Relaxed surfaces of FeTiTaO6 (P42nm)

Miller indices refer to the conventional cell with roughly a = 4.7 Å, c = 9.1 Å. A slab's termination, or an adsorbate's site, needn't be the most stable one. Unless it was free, the lattice is the bulk crystal's, which may come from another functional.

A (100) slab with H added as an adsorbate (8 Fe, 1 H, 48 O, 8 Ta and 8 Ti atoms, net moment 1 μB), relaxed in r2SCAN+U with the first 24 atoms held:
73
Lattice="-9.309 0 0 -4.6545 -9.0574 0 0 0 23.7476" pbc="T T F"
O -12.229 -6.089 6.133
O -7.567 -6.088 6.132
O -7.694 -2.966 6.178
O -3.04 -2.967 6.18
O -7.746 -0.014 6.182
O -3.079 -0.016 6.179
Fe -7.133 -4.518 7.13
Fe -2.478 -4.519 7.131
Ti -7.191 -1.554 7.12
Ti -2.533 -1.556 7.121
Ta -11.817 -7.574 7.192
Ta -7.159 -7.573 7.193
O -10.603 -9.035 7.886
O -5.95 -9.033 7.895
O -10.621 -3.003 7.94
O -5.968 -3.005 7.94
O -10.591 -6.11 8
O -5.934 -6.112 8.002
O -13.037 -7.526 8.585
O -8.385 -7.527 8.581
O -8.402 -4.555 8.604
O -3.746 -4.553 8.604
O -8.365 -1.546 8.552
O -3.712 -1.546 8.552
Fe -9.457 -9.056 9.423
Ti -4.778 -6.081 9.427
Ta -9.402 -2.973 9.408
Ta -4.758 -3.043 9.418
Ti -9.461 -5.994 9.453
Fe -0.151 -0.024 9.471
O -10.286 -4.535 10.338
O -5.633 -4.542 10.33
O -10.296 -7.52 10.37
O -5.675 -7.411 10.439
O -5.656 -1.559 10.351
O -1.058 -1.681 10.45
O -3.305 -6.089 10.936
O -7.946 -2.981 10.901
O -3.35 -2.996 10.933
O -3.32 -0.011 10.941
O -8.019 -6.086 10.952
O -7.959 -0.025 10.981
Fe -7.087 -4.538 11.739
Ta -11.725 -7.579 11.802
Ta -7.06 -7.561 11.786
Fe -2.472 -4.53 11.793
Ti -7.102 -1.522 11.789
Ti -2.462 -1.513 11.757
O -10.664 -6.065 12.73
O -10.739 -3.008 12.74
O -6.059 -3.018 12.696
O -6.052 -0.025 12.684
O -1.436 -0.016 12.675
O -6.075 -6.067 12.756
O -12.924 -7.521 13.326
O -8.295 -4.523 13.31
O -8.256 -1.604 13.286
O -3.607 -1.593 13.291
O -8.316 -7.527 13.354
O -3.626 -4.521 13.37
Ti -9.373 -5.98 13.982
Fe -4.803 -9.027 14.114
Ti -4.853 -6.077 14.128
Ta -4.825 -3.057 14.075
Ta -9.49 -3.001 14.089
Fe -4.714 -0.062 14.067
O -5.315 -7.495 15.107
O -9.966 -4.574 15.087
O -5.387 -4.547 15.108
O -5.252 -1.557 15.135
O -9.935 -1.539 15.143
O -9.864 -7.508 15.198
H -10.459 -7.488 15.954

A (100) slab with H added as an adsorbate (8 Fe, 1 H, 48 O, 8 Ta and 8 Ti atoms, net moment 1 μB), relaxed in r2SCAN+U with the first 24 atoms held:
73
Lattice="-9.309 0 0 -4.6545 -9.0574 0 0 0 23.7476" pbc="T T F"
O -12.229 -6.089 6.133
O -7.567 -6.088 6.132
O -7.694 -2.966 6.178
O -3.04 -2.967 6.18
O -7.746 -0.014 6.182
O -3.079 -0.016 6.179
Fe -7.133 -4.518 7.13
Fe -2.478 -4.519 7.131
Ti -7.191 -1.554 7.12
Ti -2.533 -1.556 7.121
Ta -11.817 -7.574 7.192
Ta -7.159 -7.573 7.193
O -10.603 -9.035 7.886
O -5.95 -9.033 7.895
O -10.621 -3.003 7.94
O -5.968 -3.005 7.94
O -10.591 -6.11 8
O -5.934 -6.112 8.002
O -13.037 -7.526 8.585
O -8.385 -7.527 8.581
O -8.402 -4.555 8.604
O -3.746 -4.553 8.604
O -8.365 -1.546 8.552
O -3.712 -1.546 8.552
Ti -9.439 -6.079 9.43
Ta -9.423 -3.054 9.429
Ta -4.729 -2.982 9.391
Fe -0.144 -0.011 9.427
Ti -4.804 -6.023 9.454
Fe -4.811 -0.024 9.471
O -10.295 -4.542 10.333
O -5.627 -4.542 10.328
O -1.005 -1.559 10.342
O -5.644 -7.526 10.372
O -10.321 -7.416 10.441
O -5.726 -1.685 10.446
O -7.958 -6.096 10.913
O -3.359 -6.092 10.944
O -3.303 -2.987 10.9
O -8.018 -2.989 10.957
O -7.976 -0.02 10.955
O -3.311 -0.024 10.973
Fe -7.06 -4.545 11.723
Ta -11.715 -7.557 11.794
Ta -7.078 -7.563 11.818
Fe -2.479 -4.548 11.79
Ti -7.092 -1.511 11.752
Ti -2.465 -1.509 11.774
O -6.04 -6.082 12.728
O -10.685 -3.031 12.673
O -6.11 -3.015 12.742
O -6.092 -0.039 12.68
O -1.405 -0.03 12.674
O -10.723 -6.072 12.77
O -12.94 -7.503 13.338
O -8.307 -7.532 13.327
O -8.281 -4.558 13.29
O -3.592 -1.609 13.263
O -3.631 -4.504 13.357
O -8.292 -1.556 13.369
Ta -9.363 -3.131 13.935
Fe -4.728 -8.99 14.052
Ti -4.856 -6.088 14.145
Ta -4.822 -3.056 14.069
Fe -4.798 -0.008 14.117
Ti -9.527 -6.122 14.163
O -10.022 -7.523 15.111
O -5.352 -7.522 15.091
O -5.373 -4.553 15.112
O -9.969 -4.505 15.105
O -9.854 -1.584 15.227
O -5.182 -1.569 15.158
H -1.102 -1.603 16.009

A (100) slab with H added as an adsorbate (8 Fe, 1 H, 48 O, 8 Ta and 8 Ti atoms, net moment 1 μB), relaxed in r2SCAN+U with the first 24 atoms held:
73
Lattice="-9.309 0 0 -4.6545 -9.0574 0 0 0 23.7476" pbc="T T F"
O -12.229 -6.089 6.133
O -7.567 -6.088 6.132
O -7.694 -2.966 6.178
O -3.04 -2.967 6.18
O -7.746 -0.014 6.182
O -3.079 -0.016 6.179
Fe -7.133 -4.518 7.13
Fe -2.478 -4.519 7.131
Ti -7.191 -1.554 7.12
Ti -2.533 -1.556 7.121
Ta -11.817 -7.574 7.192
Ta -7.159 -7.573 7.193
O -10.603 -9.035 7.886
O -5.95 -9.033 7.895
O -10.621 -3.003 7.94
O -5.968 -3.005 7.94
O -10.591 -6.11 8
O -5.934 -6.112 8.002
O -13.037 -7.526 8.585
O -8.385 -7.527 8.581
O -8.402 -4.555 8.604
O -3.746 -4.553 8.604
O -8.365 -1.546 8.552
O -3.712 -1.546 8.552
Fe -9.446 -9.05 9.432
Ta -9.414 -3.039 9.436
Ta -4.744 -3.045 9.424
Fe -0.14 -0.021 9.433
Ti -9.466 -6.037 9.479
Ti -4.796 -6.028 9.462
O -10.332 -7.53 10.34
O -10.303 -4.538 10.329
O -5.629 -4.541 10.323
O -5.659 -1.554 10.337
O -1.032 -1.554 10.316
O -5.634 -7.521 10.363
O -8.045 -6.174 10.885
O -3.338 -6.086 10.929
O -3.329 -2.987 10.904
O -8.016 -2.909 10.9
O -7.969 -0.02 10.924
O -3.313 -0.005 10.927
Ti -7.071 -1.549 11.717
Ta -11.754 -7.588 11.824
Ta -7.05 -7.509 11.791
Fe -2.487 -4.533 11.809
Ti -2.48 -1.469 11.778
Fe -7.087 -4.558 11.858
O -10.68 -2.995 12.638
O -10.677 -6.082 12.693
O -6.051 -2.921 12.73
O -6.062 -0.005 12.659
O -1.428 -0.041 12.658
O -6.004 -6.158 12.774
O -8.297 -7.553 13.318
O -12.942 -7.538 13.331
O -3.592 -1.587 13.267
O -8.267 -1.533 13.266
O -3.595 -4.503 13.391
O -8.3 -4.533 13.514
Ta -9.393 -2.943 13.95
Ti -9.447 -6.156 14.046
Fe -9.466 -9.049 14.133
Fe -4.846 -9.037 14.146
Ta -4.809 -3.026 14.083
Ti -4.828 -6.09 14.174
O -10.01 -7.456 15.097
O -5.31 -7.504 15.148
O -5.364 -4.538 15.109
O -9.945 -1.608 15.132
O -10.049 -4.512 15.17
O -5.199 -1.544 15.167
H -10.691 -4.492 15.881

A (100) slab with H added as an adsorbate (8 Fe, 1 H, 48 O, 8 Ta and 8 Ti atoms, net moment 1 μB), relaxed in r2SCAN+U with the first 24 atoms held:
73
Lattice="-9.309 0 0 -4.6545 -9.0574 0 0 0 23.7476" pbc="T T F"
O -12.229 -6.089 6.133
O -7.567 -6.088 6.132
O -7.694 -2.966 6.178
O -3.04 -2.967 6.18
O -7.746 -0.014 6.182
O -3.079 -0.016 6.179
Fe -7.133 -4.518 7.13
Fe -2.478 -4.519 7.131
Ti -7.191 -1.554 7.12
Ti -2.533 -1.556 7.121
Ta -11.817 -7.574 7.192
Ta -7.159 -7.573 7.193
O -10.603 -9.035 7.886
O -5.95 -9.033 7.895
O -10.621 -3.003 7.94
O -5.968 -3.005 7.94
O -10.591 -6.11 8
O -5.934 -6.112 8.002
O -13.037 -7.526 8.585
O -8.385 -7.527 8.581
O -8.402 -4.555 8.604
O -3.746 -4.553 8.604
O -8.365 -1.546 8.552
O -3.712 -1.546 8.552
Ta -9.401 -3.025 9.424
Ta -4.755 -3.033 9.434
Fe -4.807 -0.008 9.439
Fe -0.148 -0.002 9.442
Ti -9.45 -6.037 9.453
Ti -4.805 -6.03 9.472
O -5.678 -7.529 10.337
O -10.28 -4.542 10.3
O -5.645 -4.536 10.334
O -5.695 -1.551 10.312
O -1.014 -1.562 10.334
O -10.305 -7.514 10.356
O -3.404 -6.169 10.896
O -7.99 -6.075 10.946
O -7.978 -3.002 10.924
O -3.379 -2.907 10.908
O -7.977 -0.011 10.938
O -3.328 -0.016 10.944
Fe -2.376 -4.543 11.744
Ta -7.079 -7.58 11.805
Ta -11.743 -7.514 11.819
Fe -7.12 -4.537 11.832
Ti -7.118 -1.477 11.761
Ti -2.475 -1.543 11.787
O -6.07 -0.04 12.642
O -10.629 -6.163 12.721
O -6.008 -6.076 12.7
O -6.009 -3.011 12.665
O -10.647 -2.903 12.665
O -1.405 -0.009 12.655
O -8.275 -7.544 13.323
O -8.233 -1.569 13.262
O -3.594 -1.595 13.335
O -12.939 -7.522 13.363
O -8.226 -4.513 13.456
O -3.395 -4.507 13.59
Ta -9.45 -3.021 14.048
Fe -9.473 -9.015 14.104
Ti -9.475 -6.091 14.131
Ta -4.863 -2.964 14.11
Fe -0.135 -0.014 14.108
Ti -4.895 -6.153 14.171
H -2.609 -4.549 14.185
O -10.245 -4.533 14.945
O -9.965 -7.487 15.118
O -5.429 -7.53 15.095
O -5.371 -4.541 15.053
O -5.382 -1.538 15.128
O -9.85 -1.57 15.155

A (100) slab with H added as an adsorbate (8 Fe, 1 H, 48 O, 8 Ta and 8 Ti atoms, net moment 1 μB), relaxed in r2SCAN+U with the first 24 atoms held:
73
Lattice="-9.309 0 0 -4.6545 -9.0574 0 0 0 23.7476" pbc="T T F"
O -12.229 -6.089 6.133
O -7.567 -6.088 6.132
O -7.694 -2.966 6.178
O -3.04 -2.967 6.18
O -7.746 -0.014 6.182
O -3.079 -0.016 6.179
Fe -7.133 -4.518 7.13
Fe -2.478 -4.519 7.131
Ti -7.191 -1.554 7.12
Ti -2.533 -1.556 7.121
Ta -11.817 -7.574 7.192
Ta -7.159 -7.573 7.193
O -10.603 -9.035 7.886
O -5.95 -9.033 7.895
O -10.621 -3.003 7.94
O -5.968 -3.005 7.94
O -10.591 -6.11 8
O -5.934 -6.112 8.002
O -13.037 -7.526 8.585
O -8.385 -7.527 8.581
O -8.402 -4.555 8.604
O -3.746 -4.553 8.604
O -8.365 -1.546 8.552
O -3.712 -1.546 8.552
Ti -4.783 -6.019 9.444
Ta -9.408 -3.046 9.418
Ta -4.753 -3.008 9.437
Fe -0.14 -0.013 9.43
Fe -9.469 -9.052 9.453
Ti -9.466 -6.05 9.484
O -10.29 -4.537 10.337
O -5.634 -4.54 10.32
O -5.672 -1.556 10.343
O -1 -1.563 10.329
O -10.318 -7.514 10.364
O -5.629 -7.515 10.352
O -7.985 -6.106 10.898
O -3.329 -6.071 10.91
O -7.968 -2.994 10.886
O -3.317 -2.982 10.883
O -3.315 -0.004 10.902
O -7.995 -0.02 10.954
Fe -7.102 -4.559 11.738
Ta -11.796 -7.568 11.844
Ta -7.018 -7.581 11.812
Fe -2.493 -4.509 11.801
Ti -7.155 -1.531 11.815
Ti -2.43 -1.468 11.772
O -6.05 -3.02 12.639
O -1.434 -0.035 12.62
O -10.67 -6.064 12.686
O -6.059 -6.076 12.701
O -10.723 -2.986 12.676
O -6.103 -0.017 12.674
O -3.619 -1.554 13.23
O -8.308 -7.551 13.306
O -12.949 -7.429 13.323
O -8.283 -4.569 13.305
O -8.239 -1.698 13.286
O -3.606 -4.46 13.379
Ti -9.391 -5.994 13.958
Ta -4.839 -3.04 14.044
Fe -4.73 -0.059 14.025
Ta -9.502 -3.027 14.074
Ti -4.868 -6.056 14.157
Fe -4.848 -9.032 14.349
O -10.008 -4.629 15.041
O -5.439 -4.482 15.081
O -5.242 -1.533 15.106
O -9.856 -7.524 15.167
O -5.338 -7.339 15.205
O -9.968 -1.685 15.211
H -10.458 -7.515 15.917

A (100) slab with H added as an adsorbate (8 Fe, 1 H, 48 O, 8 Ta and 8 Ti atoms, net moment 1 μB), relaxed in r2SCAN+U with the first 24 atoms held:
73
Lattice="-9.309 0 0 -4.6545 -9.0574 0 0 0 23.7476" pbc="T T F"
O -12.229 -6.089 6.133
O -7.567 -6.088 6.132
O -7.694 -2.966 6.178
O -3.04 -2.967 6.18
O -7.746 -0.014 6.182
O -3.079 -0.016 6.179
Fe -7.133 -4.518 7.13
Fe -2.478 -4.519 7.131
Ti -7.191 -1.554 7.12
Ti -2.533 -1.556 7.121
Ta -11.817 -7.574 7.192
Ta -7.159 -7.573 7.193
O -10.603 -9.035 7.886
O -5.95 -9.033 7.895
O -10.621 -3.003 7.94
O -5.968 -3.005 7.94
O -10.591 -6.11 8
O -5.934 -6.112 8.002
O -13.037 -7.526 8.585
O -8.385 -7.527 8.581
O -8.402 -4.555 8.604
O -3.746 -4.553 8.604
O -8.365 -1.546 8.552
O -3.712 -1.546 8.552
Ta -9.411 -3.041 9.42
Ta -4.74 -3.025 9.424
Fe -4.81 0.001 9.45
Fe -0.151 -0.012 9.443
Ti -9.459 -6.048 9.483
Ti -4.797 -6.044 9.457
O -10.291 -4.538 10.329
O -5.637 -4.539 10.32
O -5.683 -1.568 10.344
O -1.009 -1.566 10.325
O -10.308 -7.52 10.351
O -5.634 -7.515 10.36
O -7.981 -6.112 10.896
O -3.322 -6.076 10.886
O -7.986 -2.985 10.912
O -3.322 -2.986 10.886
O -7.988 -0.024 10.944
O -3.327 -0.004 10.915
Fe -7.089 -4.567 11.723
Ta -11.767 -7.546 11.835
Fe -2.493 -4.526 11.795
Ti -7.13 -1.504 11.782
Ti -2.46 -1.468 11.781
Ta -7.042 -7.583 11.86
O -1.433 -0.044 12.617
O -10.674 -6.076 12.68
O -6.054 -6.068 12.698
O -10.696 -3.018 12.655
O -6.082 -3.004 12.66
O -6.105 -0.037 12.653
O -3.607 -1.578 13.245
O -8.3 -7.549 13.332
O -12.94 -7.407 13.288
O -8.27 -4.564 13.295
O -8.287 -1.611 13.331
O -3.615 -4.476 13.36
Ta -9.383 -3.154 13.934
Ta -4.837 -3.045 14.037
Ti -9.536 -6.147 14.132
Fe -4.808 -0.016 14.1
Fe -4.686 -9.037 14.238
Ti -4.872 -6.077 14.159
O -10.077 -7.537 15.067
O -5.351 -7.427 15.135
O -10.01 -4.566 15.061
O -5.418 -4.508 15.083
O -5.221 -1.565 15.129
O -9.775 -1.772 15.341
H -10.22 -1.91 16.18

A (100) slab with H added as an adsorbate (8 Fe, 1 H, 48 O, 8 Ta and 8 Ti atoms, net moment 1 μB), relaxed in r2SCAN+U with the first 24 atoms held:
73
Lattice="-9.309 0 0 -4.6545 -9.0574 0 0 0 23.7476" pbc="T T F"
O -12.229 -6.089 6.133
O -7.567 -6.088 6.132
O -7.694 -2.966 6.178
O -3.04 -2.967 6.18
O -7.746 -0.014 6.182
O -3.079 -0.016 6.179
Fe -7.133 -4.518 7.13
Fe -2.478 -4.519 7.131
Ti -7.191 -1.554 7.12
Ti -2.533 -1.556 7.121
Ta -11.817 -7.574 7.192
Ta -7.159 -7.573 7.193
O -10.603 -9.035 7.886
O -5.95 -9.033 7.895
O -10.621 -3.003 7.94
O -5.968 -3.005 7.94
O -10.591 -6.11 8
O -5.934 -6.112 8.002
O -13.037 -7.526 8.585
O -8.385 -7.527 8.581
O -8.402 -4.555 8.604
O -3.746 -4.553 8.604
O -8.365 -1.546 8.552
O -3.712 -1.546 8.552
Ta -9.419 -3.029 9.44
Ta -4.734 -3.037 9.419
Fe -4.8 -0.004 9.435
Fe -0.144 -0.01 9.445
Ti -4.802 -6.053 9.471
Ti -9.451 -6.02 9.456
O -10.281 -4.542 10.328
O -5.637 -4.538 10.324
O -5.694 -1.553 10.324
O -1.005 -1.559 10.343
O -10.285 -7.52 10.363
O -5.668 -7.531 10.35
O -3.375 -6.17 10.867
O -7.978 -6.1 10.91
O -7.983 -2.973 10.92
O -3.359 -2.918 10.883
O -7.966 -0.012 10.947
O -3.321 -0.021 10.942
Fe -7.081 -4.54 11.723
Ta -7.088 -7.584 11.823
Ta -11.711 -7.493 11.808
Ti -2.49 -1.554 11.788
Ti -7.086 -1.461 11.753
Fe -2.444 -4.559 11.864
O -6.034 -6.074 12.69
O -6.062 -2.994 12.661
O -10.66 -2.948 12.713
O -6.073 -0.049 12.657
O -1.402 -0.009 12.667
O -10.64 -6.159 12.784
O -12.941 -7.504 13.309
O -8.277 -7.54 13.346
O -8.265 -4.541 13.28
O -3.605 -1.59 13.277
O -8.265 -1.545 13.336
O -3.633 -4.525 13.484
Fe -4.725 -8.972 14.041
Ta -9.341 -3.114 13.953
Ti -4.889 -6.048 14.136
Ta -4.855 -3.065 14.065
Fe -4.8 -0.023 14.118
Ti -9.479 -6.133 14.199
O -9.975 -7.534 15.142
O -5.328 -7.514 15.088
O -9.941 -4.502 15.108
O -5.551 -4.542 15.055
O -5.21 -1.582 15.16
O -9.769 -1.565 15.252
H -0.964 -1.578 16.068

A (100) slab with H added as an adsorbate (8 Fe, 1 H, 48 O, 8 Ta and 8 Ti atoms, net moment 1 μB), relaxed in r2SCAN+U with the first 24 atoms held:
73
Lattice="-9.309 0 0 -4.6545 -9.0574 0 0 0 23.7476" pbc="T T F"
O -12.229 -6.089 6.133
O -7.567 -6.088 6.132
O -7.694 -2.966 6.178
O -3.04 -2.967 6.18
O -7.746 -0.014 6.182
O -3.079 -0.016 6.179
Fe -7.133 -4.518 7.13
Fe -2.478 -4.519 7.131
Ti -7.191 -1.554 7.12
Ti -2.533 -1.556 7.121
Ta -11.817 -7.574 7.192
Ta -7.159 -7.573 7.193
O -10.603 -9.035 7.886
O -5.95 -9.033 7.895
O -10.621 -3.003 7.94
O -5.968 -3.005 7.94
O -10.591 -6.11 8
O -5.934 -6.112 8.002
O -13.037 -7.526 8.585
O -8.385 -7.527 8.581
O -8.402 -4.555 8.604
O -3.746 -4.553 8.604
O -8.365 -1.546 8.552
O -3.712 -1.546 8.552
Ti -4.786 -6.021 9.45
Ta -9.404 -3.041 9.432
Ta -4.758 -3.022 9.432
Fe -4.8 -0.002 9.44
Fe -0.143 -0.013 9.435
Ti -9.462 -6.036 9.474
O -10.329 -7.53 10.344
O -10.295 -4.537 10.336
O -5.619 -4.542 10.32
O -5.659 -1.559 10.35
O -1.031 -1.552 10.319
O -5.635 -7.517 10.364
O -8.042 -6.178 10.874
O -3.328 -6.089 10.935
O -3.318 -2.986 10.9
O -8.009 -2.902 10.88
O -3.314 -0.008 10.933
O -7.98 -0.022 10.951
Ta -11.745 -7.599 11.806
Ta -7.056 -7.507 11.797
Fe -7.051 -4.549 11.798
Fe -2.488 -4.528 11.802
Ti -7.128 -1.569 11.803
Ti -2.454 -1.473 11.75
O -10.662 -6.064 12.695
O -10.707 -2.996 12.67
O -6.033 -2.934 12.733
O -6.054 -0.002 12.675
O -1.422 -0.04 12.65
O -5.998 -6.163 12.769
O -12.907 -7.53 13.342
O -8.308 -7.528 13.329
O -8.267 -1.594 13.307
O -3.591 -1.578 13.259
O -8.298 -4.538 13.382
O -3.608 -4.507 13.377
Ti -9.404 -5.969 13.984
Fe -4.706 -0.058 14.039
Fe -4.815 -9.048 14.112
Ta -9.516 -3.017 14.076
Ta -4.805 -3.048 14.094
Ti -4.819 -6.098 14.166
O -10.086 -4.578 15.048
O -5.279 -7.517 15.139
O -5.386 -4.549 15.104
O -9.972 -1.561 15.134
O -9.851 -7.513 15.189
O -5.183 -1.539 15.155
H -10.438 -7.522 15.95

A (100) slab with H added as an adsorbate (8 Fe, 1 H, 48 O, 8 Ta and 8 Ti atoms, net moment 1 μB), relaxed in r2SCAN+U with the first 24 atoms held:
73
Lattice="-9.309 0 0 -4.6545 -9.0574 0 0 0 23.7476" pbc="T T F"
O -12.229 -6.089 6.133
O -7.567 -6.088 6.132
O -7.694 -2.966 6.178
O -3.04 -2.967 6.18
O -7.746 -0.014 6.182
O -3.079 -0.016 6.179
Fe -7.133 -4.518 7.13
Fe -2.478 -4.519 7.131
Ti -7.191 -1.554 7.12
Ti -2.533 -1.556 7.121
Ta -11.817 -7.574 7.192
Ta -7.159 -7.573 7.193
O -10.603 -9.035 7.886
O -5.95 -9.033 7.895
O -10.621 -3.003 7.94
O -5.968 -3.005 7.94
O -10.591 -6.11 8
O -5.934 -6.112 8.002
O -13.037 -7.526 8.585
O -8.385 -7.527 8.581
O -8.402 -4.555 8.604
O -3.746 -4.553 8.604
O -8.365 -1.546 8.552
O -3.712 -1.546 8.552
Ta -9.411 -3.041 9.433
Ta -4.751 -3.022 9.43
Fe -4.805 0 9.44
Fe -0.137 -0.012 9.435
Ti -9.462 -6.032 9.469
Ti -4.784 -6.028 9.456
O -5.666 -7.531 10.34
O -10.282 -4.54 10.335
O -5.636 -4.539 10.321
O -5.684 -1.551 10.323
O -0.998 -1.558 10.346
O -10.294 -7.515 10.371
O -3.384 -6.172 10.887
O -7.984 -6.093 10.915
O -7.968 -2.98 10.895
O -3.349 -2.917 10.879
O -7.967 -0.009 10.949
O -3.319 -0.017 10.932
Fe -7.098 -4.536 11.741
Ta -7.057 -7.589 11.785
Ta -11.749 -7.519 11.824
Ti -2.468 -1.559 11.767
Ti -7.109 -1.486 11.781
Fe -2.442 -4.545 11.869
O -6.041 -3.014 12.645
O -6.062 -9.054 12.666
O -6.038 -6.077 12.687
O -10.689 -2.912 12.747
O -6.065 -0.043 12.66
O -10.628 -6.144 12.773
O -12.931 -7.525 13.344
O -8.287 -7.535 13.328
O -8.285 -4.528 13.3
O -8.223 -1.605 13.293
O -3.622 -1.576 13.258
O -3.626 -4.515 13.494
Ti -9.349 -5.982 14.013
Fe -4.723 -0.072 14.034
Fe -4.809 -9.001 14.13
Ti -4.888 -6.048 14.129
Ta -4.861 -3.07 14.07
Ta -9.456 -2.979 14.098
O -5.334 -7.467 15.115
O -9.948 -4.566 15.084
O -5.562 -4.535 15.051
O -5.24 -1.556 15.13
O -9.805 -7.533 15.21
O -9.889 -1.521 15.164
H -10.395 -7.539 15.968

A (100) slab (8 Fe, 48 O, 8 Ta and 8 Ti atoms), relaxed in r2SCAN+U with the first 24 atoms held:
72
Lattice="-9.309 0 0 -4.6545 -9.0574 0 0 0 23.7476" pbc="T T F"
O -12.229 -6.089 6.133
O -7.567 -6.088 6.132
O -7.694 -2.966 6.178
O -3.04 -2.967 6.18
O -7.746 -0.014 6.182
O -3.079 -0.016 6.179
Fe -7.133 -4.518 7.13
Fe -2.478 -4.519 7.131
Ti -7.191 -1.554 7.12
Ti -2.533 -1.556 7.121
Ta -11.817 -7.574 7.192
Ta -7.159 -7.573 7.193
O -10.603 -9.035 7.886
O -5.95 -9.033 7.895
O -10.621 -3.003 7.94
O -5.968 -3.005 7.94
O -10.591 -6.11 8
O -5.934 -6.112 8.002
O -13.037 -7.526 8.585
O -8.385 -7.527 8.581
O -8.402 -4.555 8.604
O -3.746 -4.553 8.604
O -8.365 -1.546 8.552
O -3.712 -1.546 8.552
Ta -9.41 -3.03 9.429
Ta -4.756 -3.03 9.429
Fe -4.802 -0.006 9.436
Fe -0.146 -0.005 9.44
Ti -9.458 -6.033 9.461
Ti -4.804 -6.032 9.465
O -10.29 -4.539 10.329
O -5.636 -4.538 10.329
O -5.657 -1.558 10.335
O -1.001 -1.56 10.335
O -10.294 -7.517 10.356
O -5.638 -7.516 10.357
O -7.982 -6.088 10.908
O -3.329 -6.088 10.911
O -7.967 -2.987 10.892
O -3.313 -2.987 10.889
O -7.964 -0.01 10.918
O -3.309 -0.009 10.913
Ta -11.737 -7.559 11.816
Ta -7.084 -7.56 11.815
Fe -7.129 -4.535 11.808
Fe -2.474 -4.534 11.807
Ti -7.13 -1.504 11.784
Ti -2.477 -1.504 11.782
O -6.074 -0.026 12.643
O -1.42 -0.026 12.639
O -10.694 -6.074 12.695
O -6.039 -6.074 12.692
O -10.711 -2.998 12.661
O -6.057 -2.998 12.663
O -3.609 -1.581 13.244
O -12.949 -7.533 13.308
O -8.295 -7.532 13.303
O -8.26 -1.583 13.251
O -8.277 -4.506 13.355
O -3.622 -4.503 13.356
Fe -9.459 -9.045 14.115
Fe -4.806 -9.045 14.111
Ti -9.515 -6.082 14.124
Ti -4.863 -6.083 14.125
Ta -9.489 -3.043 14.053
Ta -4.833 -3.044 14.054
O -10.016 -7.494 15.069
O -5.369 -7.495 15.065
O -10.065 -4.543 15.065
O -5.413 -4.543 15.064
O -9.906 -1.558 15.109
O -5.242 -1.558 15.112
